Relaxed structures from a DFT study of 3-hexyne adsorbed on amorphous HfO2 with 6.7 OH per nm²

They can include metastable forms and reference structures, such as a clean host or a free molecule. Learned potentials proposed many of the starting structures, and made any amorphous part.

A slab (C6H24Hf28O63), relaxed in r2SCAN+rVV10 with the first 49 atoms held:
121
Lattice="11.0452 0 0 -0.3012 10.8186 0 0 0 37" pbc="T T F"
H 3.936 6.808 5
O 4.146 7.473 5.655
H 0.503 1.544 6.021
H 2.618 3.776 6.006
O 1.034 0.885 6.479
O 1.971 3.436 6.627
H 6.892 8.544 6.691
O 1.544 9.102 6.869
O 9.528 8.735 7.066
Hf 3.057 7.979 7.209
H 4.377 10.627 7.22
O 2.018 6.307 7.3
O 4.565 9.685 7.311
O 6.901 8.257 7.61
Hf -0.088 9.996 7.559
O 10.165 4.413 7.75
Hf 2.333 1.742 7.914
O 4.261 1.958 7.916
Hf 1.026 4.792 7.981
H 6.879 6.044 7.958
O 9.872 0.572 8.287
O 6.962 5.309 8.578
O 7.571 2.533 8.751
Hf 8.725 8.243 8.782
O 1.72 0.124 8.932
Hf 5.617 9.168 9.042
O 1.548 3.061 9.13
Hf 8.717 4.309 9.109
O 3.958 7.954 9.117
Hf 5.618 2.347 9.356
O 9.403 6.454 9.389
O 10.53 9.066 9.431
O 5.564 0.263 9.567
Hf 8.797 1.012 9.78
O 7.66 9.826 9.836
O 0.983 5.385 9.872
O 5.046 4.194 9.951
O 6.887 7.56 9.973
O 9.74 2.813 10.215
Hf 6.206 5.764 10.69
O 1.466 8.172 10.661
Hf 0.733 10.249 10.7
Hf -0.152 6.857 10.828
Hf 0.517 3.438 10.92
O 7.726 4.499 10.956
O 4.279 2.079 11.061
O 6.846 1.814 11.203
Hf 3.387 7.977 11.179
O 5.192 9.052 11.168
O 9.96 0.165 11.253
O 0.982 1.478 11.339
O 4.173 6.111 11.331
O 2.799 10.168 11.539
Hf 5.165 0.3 11.638
O 10.294 5.039 11.587
Hf 4.021 4.002 11.762
O 9.395 8.088 11.793
Hf 7.371 8.709 11.762
O 2.085 3.874 12.165
O 6.723 6.887 12.468
O 6.687 10.466 12.539
Hf 7.476 3.116 12.614
O 5.767 4.227 12.609
O 0.453 9.896 12.719
O 0.39 6.868 12.914
Hf 10.778 1.057 12.981
O -0.083 3.157 13.219
O 3.017 8.113 13.246
O 8.853 1.72 13.276
O 4.39 0.202 13.509
Hf 10.226 5.156 13.569
Hf 10.15 8.579 13.739
Hf 2.24 10.086 13.747
O 8.277 4.702 13.783
H 5.785 4.846 13.918
O 7.929 8.744 13.861
O 3.197 5.207 14.018
O 1.551 1.228 14.073
Hf 7.919 0.138 14.218
O 6.574 1.88 14.151
Hf 1.852 3.322 14.162
O 3.886 2.867 14.312
O 9.637 10.488 14.342
Hf 7.413 6.677 14.372
Hf 1.927 6.804 14.377
O 9.456 6.826 14.629
O 0.739 5.052 14.818
O 5.872 5.287 14.838
O 0.983 8.614 14.859
Hf 4.913 1.316 15.093
H 9.402 3.173 15.361
O 6.082 10.588 15.619
O 3.084 10.669 15.699
Hf 4.174 4.666 15.799
H 5.949 9.653 15.855
O 6.631 7.591 15.978
O 2.949 6.453 16.177
O 2.327 3.598 16.252
C 9.358 3.047 16.447
H 2.466 10.728 16.433
H 7.382 3.92 16.518
O 5.01 2.793 16.625
H 1.665 4.2 16.612
H 6.05 7.067 16.552
C 9.064 1.651 16.726
H 8.133 9.273 16.667
H 10.36 3.265 16.834
H 8.69 5.063 16.858
H 10.655 9.464 16.879
C 8.926 0.485 17.016
C 8.343 4.039 17.019
H 3.168 6.924 16.985
C 8.599 9.908 17.43
H 5.463 2.796 17.47
O 4.931 5.533 17.475
C 10.001 9.38 17.748
H 5.666 5.173 17.975
H 9.945 8.327 18.031
H 8.218 3.89 18.094
H 7.944 9.81 18.302
H 10.449 9.939 18.571

A slab (C6H24Hf28O63), relaxed in r2SCAN+rVV10 with the first 49 atoms held:
121
Lattice="11.0452 0 0 -0.3012 10.8186 0 0 0 37" pbc="T T F"
H 3.936 6.808 5
O 4.146 7.473 5.655
H 0.503 1.544 6.021
H 2.618 3.776 6.006
O 1.034 0.885 6.479
O 1.971 3.436 6.627
H 6.892 8.544 6.691
O 1.544 9.102 6.869
O 9.528 8.735 7.066
Hf 3.057 7.979 7.209
H 4.377 10.627 7.22
O 2.018 6.307 7.3
O 4.565 9.685 7.311
O 6.901 8.257 7.61
Hf -0.088 9.996 7.559
O 10.165 4.413 7.75
Hf 2.333 1.742 7.914
O 4.261 1.958 7.916
Hf 1.026 4.792 7.981
H 6.879 6.044 7.958
O 9.872 0.572 8.287
O 6.962 5.309 8.578
O 7.571 2.533 8.751
Hf 8.725 8.243 8.782
O 1.72 0.124 8.932
Hf 5.617 9.168 9.042
O 1.548 3.061 9.13
Hf 8.717 4.309 9.109
O 3.958 7.954 9.117
Hf 5.618 2.347 9.356
O 9.403 6.454 9.389
O 10.53 9.066 9.431
O 5.564 0.263 9.567
Hf 8.797 1.012 9.78
O 7.66 9.826 9.836
O 0.983 5.385 9.872
O 5.046 4.194 9.951
O 6.887 7.56 9.973
O 9.74 2.813 10.215
Hf 6.206 5.764 10.69
O 1.466 8.172 10.661
Hf 0.733 10.249 10.7
Hf -0.152 6.857 10.828
Hf 0.517 3.438 10.92
O 7.726 4.499 10.956
O 4.279 2.079 11.061
O 6.846 1.814 11.203
Hf 3.387 7.977 11.179
O 5.192 9.052 11.168
O 9.968 0.164 11.248
O 0.988 1.48 11.34
O 4.173 6.113 11.33
O 2.801 10.173 11.547
Hf 5.161 0.301 11.636
O 10.293 5.039 11.59
Hf 4.026 4.001 11.772
O 9.398 8.09 11.788
Hf 7.372 8.703 11.759
O 2.086 3.881 12.164
O 6.727 6.886 12.472
O 6.687 10.464 12.525
Hf 7.481 3.127 12.602
O 5.775 4.246 12.608
O 0.456 9.897 12.721
O 0.39 6.869 12.915
Hf 10.783 1.063 12.979
O 8.854 1.725 13.244
O -0.076 3.155 13.218
O 3.014 8.11 13.245
O 4.417 0.167 13.524
Hf 10.224 5.147 13.573
Hf 10.149 8.581 13.734
Hf 2.246 10.079 13.75
O 8.28 4.698 13.796
H 5.802 4.847 13.936
O 7.934 8.751 13.851
O 3.201 5.214 14.02
O 1.558 1.22 14.077
O 6.568 1.889 14.122
Hf 7.923 0.152 14.182
Hf 1.852 3.316 14.16
O 3.898 2.867 14.273
O 9.629 10.5 14.334
Hf 7.419 6.687 14.381
Hf 1.923 6.802 14.378
O 9.46 6.83 14.616
O 0.744 5.048 14.815
O 5.888 5.279 14.86
O 0.984 8.621 14.862
Hf 4.918 1.326 15.08
O 3.104 10.674 15.705
O 6.19 10.682 15.691
H 7.799 3.405 15.809
Hf 4.17 4.671 15.798
O 6.651 7.612 15.982
H 6.09 9.757 15.979
O 2.333 3.579 16.242
O 2.949 6.452 16.18
H 0.057 10.723 16.249
H 2.499 10.734 16.45
O 4.96 2.776 16.63
H 1.645 4.141 16.62
H 9.818 4.74 16.595
H 6.061 7.107 16.561
H 9.072 9.267 16.725
C 9.104 2.08 16.794
C 8.239 3.25 16.797
C 9.875 1.155 16.919
H 3.154 6.913 16.997
C 10.793 0.05 17.144
C 8.966 4.521 17.242
H 8.291 5.382 17.211
H 7.397 3.053 17.469
O 4.906 5.505 17.497
C 9.787 9.556 17.499
H 5.066 2.735 17.581
H 10.518 8.752 17.598
H 0.428 0.333 17.957
H 5.665 5.145 17.961
H 9.343 4.421 18.262
H 9.233 9.649 18.434

A slab (C6H24Hf28O63), relaxed in r2SCAN+rVV10 with the first 49 atoms held:
121
Lattice="11.0452 0 0 -0.3012 10.8186 0 0 0 37" pbc="T T F"
H 3.936 6.808 5
O 4.146 7.473 5.655
H 0.503 1.544 6.021
H 2.618 3.776 6.006
O 1.034 0.885 6.479
O 1.971 3.436 6.627
H 6.892 8.544 6.691
O 1.544 9.102 6.869
O 9.528 8.735 7.066
Hf 3.057 7.979 7.209
H 4.377 10.627 7.22
O 2.018 6.307 7.3
O 4.565 9.685 7.311
O 6.901 8.257 7.61
Hf -0.088 9.996 7.559
O 10.165 4.413 7.75
Hf 2.333 1.742 7.914
O 4.261 1.958 7.916
Hf 1.026 4.792 7.981
H 6.879 6.044 7.958
O 9.872 0.572 8.287
O 6.962 5.309 8.578
O 7.571 2.533 8.751
Hf 8.725 8.243 8.782
O 1.72 0.124 8.932
Hf 5.617 9.168 9.042
O 1.548 3.061 9.13
Hf 8.717 4.309 9.109
O 3.958 7.954 9.117
Hf 5.618 2.347 9.356
O 9.403 6.454 9.389
O 10.53 9.066 9.431
O 5.564 0.263 9.567
Hf 8.797 1.012 9.78
O 7.66 9.826 9.836
O 0.983 5.385 9.872
O 5.046 4.194 9.951
O 6.887 7.56 9.973
O 9.74 2.813 10.215
Hf 6.206 5.764 10.69
O 1.466 8.172 10.661
Hf 0.733 10.249 10.7
Hf -0.152 6.857 10.828
Hf 0.517 3.438 10.92
O 7.726 4.499 10.956
O 4.279 2.079 11.061
O 6.846 1.814 11.203
Hf 3.387 7.977 11.179
O 5.192 9.052 11.168
O 9.969 0.164 11.248
O 0.988 1.48 11.34
O 4.172 6.113 11.33
O 2.801 10.173 11.547
Hf 5.161 0.301 11.636
O 10.293 5.039 11.59
Hf 4.026 4.001 11.772
O 9.397 8.09 11.788
Hf 7.372 8.703 11.759
O 2.086 3.881 12.164
O 6.727 6.886 12.472
O 6.686 10.465 12.526
Hf 7.481 3.127 12.602
O 5.774 4.246 12.608
O 0.456 9.897 12.721
O 0.39 6.869 12.915
Hf 10.783 1.063 12.979
O 8.854 1.725 13.244
O -0.076 3.155 13.218
O 3.014 8.11 13.245
O 4.416 0.168 13.524
Hf 10.224 5.147 13.573
Hf 10.149 8.581 13.734
Hf 2.246 10.079 13.75
O 8.28 4.698 13.795
H 5.802 4.847 13.936
O 7.933 8.751 13.852
O 3.201 5.213 14.02
O 1.558 1.22 14.077
O 6.568 1.89 14.123
Hf 7.923 0.153 14.183
Hf 1.853 3.316 14.16
O 3.898 2.867 14.273
O 9.629 10.5 14.332
Hf 7.419 6.687 14.381
Hf 1.923 6.802 14.378
O 9.459 6.83 14.616
O 0.744 5.048 14.815
O 5.888 5.279 14.86
O 0.984 8.62 14.863
Hf 4.919 1.325 15.081
O 3.104 10.673 15.705
O 6.188 10.68 15.69
H 7.8 3.414 15.807
Hf 4.17 4.67 15.798
O 6.652 7.611 15.982
H 6.088 9.754 15.977
O 2.332 3.58 16.243
O 2.948 6.452 16.18
H 0.033 10.699 16.265
H 2.499 10.733 16.449
O 4.959 2.775 16.631
H 1.645 4.143 16.619
H 9.841 4.72 16.588
H 6.062 7.106 16.562
H 9.032 9.25 16.697
C 9.089 2.071 16.791
C 8.24 3.253 16.794
C 9.848 1.137 16.918
H 3.154 6.913 16.997
C 10.755 0.024 17.15
C 8.987 4.514 17.236
H 8.324 5.384 17.205
H 7.397 3.07 17.468
O 4.907 5.504 17.497
C 9.735 9.532 17.484
H 5.063 2.733 17.582
H 10.46 8.724 17.592
H 0.378 0.297 17.976
H 5.666 5.144 17.959
H 9.364 4.41 18.255
H 9.164 9.622 18.409

A slab (C6H24Hf28O63), relaxed in r2SCAN+rVV10 with the first 49 atoms held:
121
Lattice="11.0452 0 0 -0.3012 10.8186 0 0 0 37" pbc="T T F"
H 3.936 6.808 5
O 4.146 7.473 5.655
H 0.503 1.544 6.021
H 2.618 3.776 6.006
O 1.034 0.885 6.479
O 1.971 3.436 6.627
H 6.892 8.544 6.691
O 1.544 9.102 6.869
O 9.528 8.735 7.066
Hf 3.057 7.979 7.209
H 4.377 10.627 7.22
O 2.018 6.307 7.3
O 4.565 9.685 7.311
O 6.901 8.257 7.61
Hf -0.088 9.996 7.559
O 10.165 4.413 7.75
Hf 2.333 1.742 7.914
O 4.261 1.958 7.916
Hf 1.026 4.792 7.981
H 6.879 6.044 7.958
O 9.872 0.572 8.287
O 6.962 5.309 8.578
O 7.571 2.533 8.751
Hf 8.725 8.243 8.782
O 1.72 0.124 8.932
Hf 5.617 9.168 9.042
O 1.548 3.061 9.13
Hf 8.717 4.309 9.109
O 3.958 7.954 9.117
Hf 5.618 2.347 9.356
O 9.403 6.454 9.389
O 10.53 9.066 9.431
O 5.564 0.263 9.567
Hf 8.797 1.012 9.78
O 7.66 9.826 9.836
O 0.983 5.385 9.872
O 5.046 4.194 9.951
O 6.887 7.56 9.973
O 9.74 2.813 10.215
Hf 6.206 5.764 10.69
O 1.466 8.172 10.661
Hf 0.733 10.249 10.7
Hf -0.152 6.857 10.828
Hf 0.517 3.438 10.92
O 7.726 4.499 10.956
O 4.279 2.079 11.061
O 6.846 1.814 11.203
Hf 3.387 7.977 11.179
O 5.192 9.052 11.168
O 9.954 0.167 11.258
O 0.978 1.479 11.342
O 4.175 6.111 11.331
O 2.793 10.167 11.534
Hf 5.165 0.301 11.637
O 10.294 5.038 11.59
Hf 4.027 4.002 11.772
O 9.395 8.089 11.791
Hf 7.372 8.711 11.76
O 2.087 3.876 12.161
O 6.725 6.888 12.47
O 6.686 10.467 12.537
Hf 7.48 3.116 12.609
O 5.776 4.235 12.614
O 0.445 9.897 12.719
O 0.388 6.871 12.911
Hf 10.772 1.059 12.986
O -0.082 3.155 13.227
O 3.023 8.115 13.241
O 8.848 1.722 13.278
O 4.38 0.195 13.503
Hf 10.229 5.15 13.572
Hf 10.15 8.581 13.737
Hf 2.235 10.081 13.744
O 8.282 4.698 13.793
H 5.808 4.836 13.936
O 7.935 8.748 13.858
O 3.22 5.21 14.008
O 1.551 1.224 14.073
O 6.562 1.876 14.142
Hf 7.914 0.141 14.22
Hf 1.86 3.313 14.153
O 3.894 2.863 14.286
Hf 7.418 6.68 14.37
Hf 1.935 6.801 14.368
O 9.636 10.497 14.36
O 9.459 6.827 14.627
O 0.765 5.056 14.794
O 5.898 5.27 14.86
O 0.986 8.61 14.852
Hf 4.907 1.302 15.085
O 6.056 10.553 15.584
O 3.073 10.664 15.697
H 7.815 3.451 15.794
Hf 4.176 4.659 15.791
H 5.941 9.614 15.817
O 6.633 7.603 15.97
O 2.328 3.587 16.241
O 2.955 6.447 16.169
H 10.295 3.76 16.257
H 2.452 10.725 16.428
H 6.048 7.085 16.545
O 4.98 2.769 16.624
H 1.659 4.175 16.61
H 8.419 9.347 16.603
H -0.192 10.071 16.666
C 8.531 1.775 16.834
C 8.265 3.202 16.758
H 9.318 5.102 16.864
C 8.786 0.605 17.007
C 9.526 4.036 16.98
H 3.165 6.909 16.984
C 8.801 10.045 17.358
H 7.513 3.458 17.514
O 4.906 5.505 17.491
H 5.186 2.735 17.559
C 10.301 9.828 17.573
H 10.497 8.783 17.819
H 9.94 3.868 17.976
H 5.655 5.15 17.973
H 8.244 9.794 18.267
H 10.664 10.456 18.388
